Relaxed structures from a DFT study of these cases:
- MoCl5 adsorbed on a full inhibitor layer of pyrrole (bound by pyrrole → C4H4N* + ½ H2; 4.6 per nm²) on bare Mo(110)
- the reaction MoCl5 → MoCl4* + Cl* at a full inhibitor layer of pyrrole (bound by pyrrole → C4H4N* + ½ H2; 4.6 per nm²) on bare Mo(110)
- the reaction [C4H4N]* + MoCl5 → Cl* + [C4H4N]MoCl4* at a full inhibitor layer of pyrrole (bound by pyrrole → C4H4N* + ½ H2; 4.6 per nm²) on bare Mo(110)
- MoCl5 adsorbed on a full inhibitor layer of pyrrole (bound by pyrrole → C4H4N* + ½ H2; 4.6 per nm²), less one molecule per cell, on bare Mo(110)
- the reaction MoCl5 → MoCl4* + Cl* at a full inhibitor layer of pyrrole (bound by pyrrole → C4H4N* + ½ H2; 4.6 per nm²), less one molecule per cell, on bare Mo(110)

They can include metastable forms and reference structures, such as a clean host or a free molecule. Learned potentials proposed many of the starting structures, and made any amorphous part.

A slab (C24Cl5H24Mo89N6, net moment 2.5 μB), relaxed in r2SCAN+rVV10 with the first 44 atoms held:
148
Lattice="12.9631 0 0 -6.1003 11.8623 0 0 0 27.5" pbc="T T F"
Mo 6.482 0 6
Mo 9.15 0.539 6
Mo 11.819 1.078 6
Mo 1.525 1.618 6
Mo 4.194 2.157 6
Mo 6.863 2.696 6
Mo 9.532 3.235 6
Mo -0.762 3.774 6
Mo 1.906 4.314 6
Mo 4.575 4.853 6
Mo 7.244 5.392 6
Mo -3.05 5.931 6
Mo -0.381 6.47 6
Mo 2.288 7.01 6
Mo 4.957 7.549 6
Mo 7.625 8.088 6
Mo -2.669 8.627 6
Mo 0 9.166 6
Mo 2.669 9.706 6
Mo 5.338 10.245 6
Mo -4.957 10.784 6
Mo -2.288 11.323 6
Mo 0 0 8.223
Mo 2.669 0.539 8.223
Mo 5.338 1.078 8.223
Mo 8.007 1.618 8.223
Mo 10.676 2.157 8.223
Mo 0.381 2.696 8.223
Mo 3.05 3.235 8.223
Mo 5.719 3.774 8.223
Mo 8.388 4.314 8.223
Mo -1.906 4.853 8.223
Mo 0.763 5.392 8.223
Mo 3.431 5.931 8.223
Mo 6.1 6.47 8.223
Mo 8.769 7.01 8.223
Mo -1.525 7.549 8.223
Mo 1.144 8.088 8.223
Mo 3.813 8.627 8.223
Mo 6.482 9.166 8.223
Mo -3.813 9.706 8.223
Mo -1.144 10.245 8.223
Mo 1.525 10.784 8.223
Mo 4.194 11.323 8.223
Mo 9.16 0.536 10.426
Mo 6.858 2.688 10.414
Mo 4.585 4.842 10.433
Mo -3.044 5.918 10.395
Mo -0.39 6.447 10.44
Mo 2.31 7.02 10.434
Mo -0.014 9.196 10.387
Mo 5.321 10.239 10.447
Mo 11.812 1.072 10.463
Mo 1.522 1.62 10.47
Mo 4.185 2.146 10.45
Mo 9.516 3.242 10.477
Mo -0.759 3.771 10.464
Mo 1.892 4.306 10.463
Mo 7.244 5.366 10.478
Mo 4.966 7.555 10.464
Mo 7.614 8.086 10.473
Mo -2.675 8.636 10.475
Mo 2.689 9.739 10.466
Mo -4.972 10.782 10.471
Mo -2.298 11.31 10.494
Mo 0.386 11.85 10.451
Mo 3.422 5.929 12.546
Mo -1.523 7.552 12.52
Mo 1.113 8.118 12.468
Mo 2.62 0.587 12.597
Mo 7.968 1.578 12.602
Mo 10.62 2.125 12.628
Mo 5.705 3.702 12.624
Mo 8.817 6.941 12.592
Mo 6.577 9.115 12.61
Mo -1.157 10.289 12.647
Mo 1.524 10.778 12.573
Mo 6.849 11.81 12.612
Mo 5.302 1.031 12.675
Mo 0.321 2.763 12.679
Mo 3.019 3.243 12.657
Mo 8.417 4.335 12.656
Mo -1.894 4.887 12.693
Mo 0.838 5.502 12.716
Mo 4.248 11.306 12.742
Mo 6.129 6.435 12.752
Mo 3.764 8.62 12.762
Mo -3.801 9.633 12.764
N 7.496 3.304 14.361
N -2.293 9.794 14.475
C -0.283 4.357 14.562
C 2.294 6.181 14.606
C 3.534 6.944 14.648
C 1.21 7.174 14.568
H -1.817 7.669 14.609
C 6.347 8.04 14.646
C 1.885 8.482 14.594
C 7.883 1.963 14.688
C 11.536 2.402 14.697
C 6.117 3.486 14.724
N 3.275 8.318 14.735
C 7.69 8.653 14.677
Cl 1.249 0.235 14.79
C 6.654 1.218 14.811
C 5.577 2.15 14.848
N -0.108 2.938 14.796
C 10.577 3.487 14.751
C -1.667 4.735 14.836
C 7.816 6.327 14.776
N 6.457 6.622 14.774
C 8.614 7.506 14.792
N 4.217 11.174 14.838
C -1.533 8.692 14.896
H 2.124 11.496 15.019
Cl 2.878 3.22 15.084
H 0.482 4.941 15.056
H 1.44 9.335 15.092
H 11.361 1.446 15.178
H 9.602 3.391 15.192
H 8.133 5.375 15.177
H 4.402 6.563 15.168
H 0.328 7.023 15.172
H 5.514 8.5 15.164
H 6.551 0.254 15.283
H 8.748 1.771 15.311
H 5.845 4.332 15.347
H 2.244 5.344 15.288
H 7.855 9.515 15.318
H -2.451 11.774 15.301
H 4.663 1.919 15.366
H -3.464 7.565 15.402
C -1.984 10.81 15.37
H -1.948 5.523 15.524
H 6.186 10.674 15.481
C 3.017 11.188 15.526
C 5.148 10.72 15.746
C -0.867 9 16.081
C -1.145 10.345 16.366
Mo 1.088 2.27 16.482
H -0.274 8.328 16.681
C 3.175 10.729 16.809
C 4.556 10.438 16.953
H -0.816 10.916 17.22
Cl 0.936 4.331 17.561
H 2.404 10.631 17.558
Cl 2.796 1.217 17.701
Cl -0.686 1.405 17.683
H 5.065 10.121 17.849

A slab (C24Cl5H24Mo89N6, net moment 2.5 μB), relaxed in r2SCAN+rVV10 with the first 44 atoms held:
148
Lattice="12.9631 0 0 -6.1003 11.8623 0 0 0 27.5" pbc="T T F"
Mo 6.482 0 6
Mo 9.15 0.539 6
Mo 11.819 1.078 6
Mo 1.525 1.618 6
Mo 4.194 2.157 6
Mo 6.863 2.696 6
Mo 9.532 3.235 6
Mo -0.762 3.774 6
Mo 1.906 4.314 6
Mo 4.575 4.853 6
Mo 7.244 5.392 6
Mo -3.05 5.931 6
Mo -0.381 6.47 6
Mo 2.288 7.01 6
Mo 4.957 7.549 6
Mo 7.625 8.088 6
Mo -2.669 8.627 6
Mo 0 9.166 6
Mo 2.669 9.706 6
Mo 5.338 10.245 6
Mo -4.957 10.784 6
Mo -2.288 11.323 6
Mo 0 0 8.223
Mo 2.669 0.539 8.223
Mo 5.338 1.078 8.223
Mo 8.007 1.618 8.223
Mo 10.676 2.157 8.223
Mo 0.381 2.696 8.223
Mo 3.05 3.235 8.223
Mo 5.719 3.774 8.223
Mo 8.388 4.314 8.223
Mo -1.906 4.853 8.223
Mo 0.763 5.392 8.223
Mo 3.431 5.931 8.223
Mo 6.1 6.47 8.223
Mo 8.769 7.01 8.223
Mo -1.525 7.549 8.223
Mo 1.144 8.088 8.223
Mo 3.813 8.627 8.223
Mo 6.482 9.166 8.223
Mo -3.813 9.706 8.223
Mo -1.144 10.245 8.223
Mo 1.525 10.784 8.223
Mo 4.194 11.323 8.223
Mo 9.148 0.531 10.447
Mo 1.521 1.609 10.445
Mo 4.18 2.145 10.445
Mo 6.857 2.69 10.418
Mo -0.766 3.747 10.439
Mo -3.033 5.92 10.388
Mo 2.31 7.027 10.441
Mo 4.965 7.553 10.442
Mo 5.333 10.262 10.421
Mo 0.356 11.859 10.428
Mo 11.806 1.062 10.488
Mo 9.512 3.233 10.483
Mo 1.898 4.302 10.455
Mo 4.566 4.866 10.476
Mo 7.24 5.369 10.46
Mo -0.377 6.459 10.453
Mo 7.625 8.082 10.455
Mo -2.662 8.636 10.474
Mo 0.006 9.165 10.458
Mo 2.692 9.722 10.479
Mo -4.953 10.791 10.488
Mo -2.298 11.306 10.483
Mo 0.772 5.474 12.541
Mo 8.775 6.957 12.529
Mo 2.645 0.608 12.619
Mo 7.945 1.563 12.615
Mo 2.98 3.235 12.6
Mo 5.748 3.706 12.598
Mo 8.385 4.351 12.638
Mo 3.448 5.902 12.606
Mo -1.518 7.528 12.588
Mo 1.145 8.097 12.629
Mo 3.827 8.646 12.614
Mo 6.532 9.173 12.554
Mo 1.521 10.746 12.567
Mo 6.857 11.85 12.627
Mo 5.283 1.037 12.671
Mo 10.631 2.148 12.663
Mo 0.322 2.749 12.662
Mo -1.924 4.868 12.665
Mo 6.08 6.477 12.739
Mo -1.172 10.257 12.665
Mo -3.838 9.587 12.777
Mo 4.215 11.352 12.792
N 7.441 3.438 14.385
C -0.333 4.654 14.488
H -0.581 7.709 14.469
N 2.86 8.493 14.504
H 2.034 10.431 14.462
C 6.211 8.169 14.642
C 1.715 9.353 14.58
N -1.728 9.557 14.617
C 6.531 1.348 14.747
C 7.788 2.08 14.673
C -1.192 2.55 14.696
N 0.037 3.278 14.742
C 6.079 3.64 14.725
C 7.749 6.516 14.661
C 8.51 7.75 14.666
C 7.525 8.843 14.664
Cl 1.466 0.506 14.817
C 5.468 2.339 14.773
C 10.674 3.504 14.754
Cl 3.063 4.461 14.772
C -1.735 4.836 14.817
H 0.4 5.398 14.84
N 6.368 6.769 14.752
N 4.256 11.378 14.903
C -1.387 8.263 14.999
H 6.288 10.785 15.025
H 8.114 5.605 15.117
H 5.353 8.604 15.138
H 11.744 1.611 15.238
H 9.735 3.278 15.229
H 6.42 0.404 15.268
H 4.523 2.15 15.261
H 5.773 4.532 15.256
H -3.556 7.807 15.26
H 7.684 9.676 15.341
H 8.604 1.904 15.364
H -2.152 5.645 15.398
C 5.401 10.997 15.584
H 8.414 0.03 15.668
C 2.917 7.794 15.651
C -2.268 10.153 15.737
H -2.622 11.169 15.704
H 3.654 7.016 15.795
C 1.161 9.168 15.89
C 3.325 11.63 15.901
Mo 1.504 2.846 16.242
C -1.678 8.069 16.342
H 0.356 9.753 16.307
C 1.901 8.198 16.532
C -2.246 9.275 16.806
H -1.434 7.194 16.927
C 5.204 10.991 16.938
C 3.859 11.394 17.142
Cl 3.411 2.021 17.371
Cl 1.174 4.863 17.37
H 1.743 7.801 17.522
Cl 0.021 1.774 17.634
H 5.942 10.761 17.691
H -2.587 9.493 17.806
H 3.341 11.489 18.083

A slab (C24Cl5H24Mo89N6, net moment 2.5 μB), relaxed in r2SCAN+rVV10 with the first 44 atoms held:
148
Lattice="12.9631 0 0 -6.1003 11.8623 0 0 0 27.5" pbc="T T F"
Mo 6.482 0 6
Mo 9.15 0.539 6
Mo 11.819 1.078 6
Mo 1.525 1.618 6
Mo 4.194 2.157 6
Mo 6.863 2.696 6
Mo 9.532 3.235 6
Mo -0.762 3.774 6
Mo 1.906 4.314 6
Mo 4.575 4.853 6
Mo 7.244 5.392 6
Mo -3.05 5.931 6
Mo -0.381 6.47 6
Mo 2.288 7.01 6
Mo 4.957 7.549 6
Mo 7.625 8.088 6
Mo -2.669 8.627 6
Mo 0 9.166 6
Mo 2.669 9.706 6
Mo 5.338 10.245 6
Mo -4.957 10.784 6
Mo -2.288 11.323 6
Mo 0 0 8.223
Mo 2.669 0.539 8.223
Mo 5.338 1.078 8.223
Mo 8.007 1.618 8.223
Mo 10.676 2.157 8.223
Mo 0.381 2.696 8.223
Mo 3.05 3.235 8.223
Mo 5.719 3.774 8.223
Mo 8.388 4.314 8.223
Mo -1.906 4.853 8.223
Mo 0.763 5.392 8.223
Mo 3.431 5.931 8.223
Mo 6.1 6.47 8.223
Mo 8.769 7.01 8.223
Mo -1.525 7.549 8.223
Mo 1.144 8.088 8.223
Mo 3.813 8.627 8.223
Mo 6.482 9.166 8.223
Mo -3.813 9.706 8.223
Mo -1.144 10.245 8.223
Mo 1.525 10.784 8.223
Mo 4.194 11.323 8.223
Mo 9.157 0.537 10.429
Mo 6.858 2.689 10.417
Mo 4.583 4.841 10.432
Mo -3.039 5.917 10.386
Mo -0.387 6.45 10.441
Mo 2.312 7.02 10.433
Mo -0.013 9.198 10.387
Mo 5.319 10.241 10.442
Mo 11.813 1.072 10.467
Mo 1.52 1.619 10.471
Mo 4.184 2.145 10.45
Mo 9.514 3.242 10.475
Mo -0.76 3.772 10.463
Mo 1.892 4.306 10.462
Mo 7.242 5.363 10.471
Mo 4.967 7.553 10.46
Mo 7.617 8.089 10.47
Mo -2.667 8.637 10.472
Mo 2.689 9.739 10.469
Mo -4.971 10.78 10.48
Mo -2.306 11.305 10.507
Mo 0.382 11.851 10.453
Mo 3.417 5.937 12.545
Mo 8.806 6.958 12.544
Mo -1.514 7.553 12.516
Mo 1.107 8.125 12.471
Mo 2.62 0.59 12.593
Mo 7.959 1.588 12.603
Mo 10.622 2.129 12.631
Mo 5.698 3.711 12.621
Mo 6.545 9.138 12.598
Mo -1.16 10.291 12.65
Mo 1.521 10.774 12.58
Mo 6.847 11.811 12.612
Mo 5.304 1.035 12.682
Mo 0.32 2.768 12.68
Mo 3.015 3.242 12.656
Mo 8.417 4.338 12.652
Mo -1.902 4.889 12.683
Mo 0.841 5.499 12.714
Mo 6.136 6.443 12.749
Mo 4.238 11.319 12.74
Mo 3.776 8.618 12.758
Mo -3.807 9.564 12.853
N 7.5 3.34 14.374
N -2.262 9.796 14.504
C -0.281 4.361 14.558
C 2.29 6.188 14.606
C 3.526 6.96 14.642
C 1.199 7.173 14.574
C 1.861 8.485 14.599
C 7.878 1.995 14.692
C 11.53 2.413 14.703
C 6.123 3.525 14.728
C 7.85 6.442 14.676
H -1.777 7.675 14.653
C 8.602 7.682 14.709
C 6.306 8.093 14.664
N 3.254 8.332 14.729
C 7.608 8.773 14.693
Cl 1.26 0.244 14.788
C 6.647 1.255 14.809
C 5.574 2.193 14.846
N -0.112 2.943 14.798
C 10.576 3.501 14.751
C -1.664 4.747 14.827
N 6.474 6.687 14.762
N 4.167 11.204 14.835
H 0.487 4.943 15.05
C -1.517 8.697 14.954
H 2.065 11.486 14.971
Cl 2.867 3.232 15.08
H 8.219 5.532 15.131
H 1.411 9.33 15.103
H 11.351 1.46 15.189
H 9.601 3.413 15.192
H 4.394 6.586 15.166
H 0.318 7.012 15.178
H 5.451 8.519 15.174
H 6.539 0.297 15.292
H 8.744 1.792 15.31
H 5.846 4.379 15.336
H 2.248 5.352 15.289
H -2.418 11.79 15.296
H 4.66 1.965 15.365
H -3.503 7.747 15.359
H 7.739 9.618 15.36
C -1.95 10.828 15.381
H -1.942 5.539 15.513
H 6.134 10.758 15.52
C 2.955 11.195 15.497
C 5.09 10.776 15.762
C -0.849 9.021 16.129
C -1.119 10.375 16.388
Mo 1.09 2.283 16.485
H -0.259 8.355 16.739
C 3.096 10.745 16.785
C 4.479 10.488 16.959
H -0.788 10.96 17.233
H 2.311 10.633 17.518
Cl 0.93 4.342 17.563
Cl 2.803 1.234 17.702
Cl -0.673 1.405 17.693
H 4.976 10.189 17.868

A slab (C24H24Mo88N6), relaxed in r2SCAN+rVV10 with the first 44 atoms held:
142
Lattice="12.9631 0 0 -6.1003 11.8623 0 0 0 25" pbc="T T F"
Mo 6.482 0 6
Mo 9.15 0.539 6
Mo 11.819 1.078 6
Mo 1.525 1.618 6
Mo 4.194 2.157 6
Mo 6.863 2.696 6
Mo 9.532 3.235 6
Mo -0.762 3.774 6
Mo 1.906 4.314 6
Mo 4.575 4.853 6
Mo 7.244 5.392 6
Mo -3.05 5.931 6
Mo -0.381 6.47 6
Mo 2.288 7.01 6
Mo 4.957 7.549 6
Mo 7.625 8.088 6
Mo -2.669 8.627 6
Mo 0 9.166 6
Mo 2.669 9.706 6
Mo 5.338 10.245 6
Mo -4.957 10.784 6
Mo -2.288 11.323 6
Mo 0 0 8.223
Mo 2.669 0.539 8.223
Mo 5.338 1.078 8.223
Mo 8.007 1.618 8.223
Mo 10.676 2.157 8.223
Mo 0.381 2.696 8.223
Mo 3.05 3.235 8.223
Mo 5.719 3.774 8.223
Mo 8.388 4.314 8.223
Mo -1.906 4.853 8.223
Mo 0.763 5.392 8.223
Mo 3.431 5.931 8.223
Mo 6.1 6.47 8.223
Mo 8.769 7.01 8.223
Mo -1.525 7.549 8.223
Mo 1.144 8.088 8.223
Mo 3.813 8.627 8.223
Mo 6.482 9.166 8.223
Mo -3.813 9.706 8.223
Mo -1.144 10.245 8.223
Mo 1.525 10.784 8.223
Mo 4.194 11.323 8.223
Mo 6.483 0.01 10.449
Mo 9.176 0.54 10.449
Mo 11.822 1.076 10.433
Mo 1.541 1.603 10.43
Mo 6.871 2.687 10.437
Mo 4.582 4.864 10.433
Mo 9.915 5.907 10.399
Mo 2.293 7.003 10.439
Mo -0.005 9.17 10.441
Mo 5.341 10.264 10.397
Mo 4.173 2.161 10.453
Mo 9.514 3.251 10.497
Mo -0.743 3.753 10.466
Mo 1.901 4.297 10.453
Mo 7.232 5.378 10.483
Mo -0.384 6.451 10.49
Mo 4.935 7.556 10.455
Mo 7.613 8.083 10.462
Mo -2.667 8.606 10.454
Mo 2.672 9.719 10.482
Mo -4.935 10.773 10.48
Mo -2.3 11.298 10.492
Mo 2.996 3.202 12.549
Mo 8.819 6.966 12.544
Mo -1.114 10.201 12.548
Mo 6.851 11.825 12.544
Mo 7.963 1.604 12.61
Mo 0.389 2.67 12.614
Mo 5.707 3.744 12.633
Mo 3.424 5.89 12.589
Mo -1.532 7.566 12.562
Mo 3.793 8.747 12.606
Mo 6.502 9.137 12.579
Mo 1.486 10.8 12.572
Mo 2.703 0.506 12.679
Mo 5.25 1.075 12.675
Mo 10.658 2.133 12.692
Mo 8.338 4.365 12.692
Mo -1.924 4.882 12.686
Mo 6.072 6.501 12.746
Mo 1.139 8.05 12.68
Mo 4.228 11.329 12.714
Mo 0.774 5.384 12.765
Mo -3.909 9.627 12.864
N 7.219 3.47 14.385
N 2.917 7.944 14.386
N -0.67 2.674 14.454
C -0.529 4.125 14.505
N -3.717 11.084 14.496
C 3.381 6.6 14.626
C 6.297 8.016 14.638
H -5.831 11.622 14.567
C 1.318 0.114 14.731
C 7.493 2.072 14.676
C 2.182 5.771 14.738
C 8.046 6.558 14.656
N 6.627 6.652 14.735
C 8.651 7.901 14.682
C 7.511 8.855 14.672
H 1.674 11.472 14.703
C 6.18 1.445 14.847
C 10.964 2.359 14.847
C 5.879 3.752 14.767
C 1.033 6.701 14.809
C 1.562 8.049 14.778
N 3.784 11.049 14.78
C 5.201 2.493 14.878
C -1.825 4.694 14.89
C 10.244 3.587 14.985
H 0.333 4.429 15.088
H 5.622 4.69 15.239
H 8.493 5.745 15.216
H 5.398 8.342 15.151
H 4.203 2.374 15.279
H 2.212 4.858 15.324
H 4.211 6.493 15.322
H -3.448 8.086 15.312
C 2.511 11.098 15.293
H 6.038 0.516 15.381
H 10.754 1.449 15.398
H 8.275 1.878 15.41
H 9.252 3.658 15.403
H -1.951 5.613 15.448
H 0.139 6.479 15.378
H 1.239 8.881 15.387
H 7.522 9.678 15.376
H -1.835 10.798 15.452
C -2.77 11.342 15.457
H 5.659 10.584 15.684
C 4.599 10.695 15.828
C 1.607 0.857 15.897
C 2.866 0.45 16.343
H 0.951 1.593 16.335
C 2.507 10.781 16.637
C 3.857 10.528 16.981
H 3.404 0.827 17.2
H 1.649 10.762 17.292
H 4.244 10.273 17.956
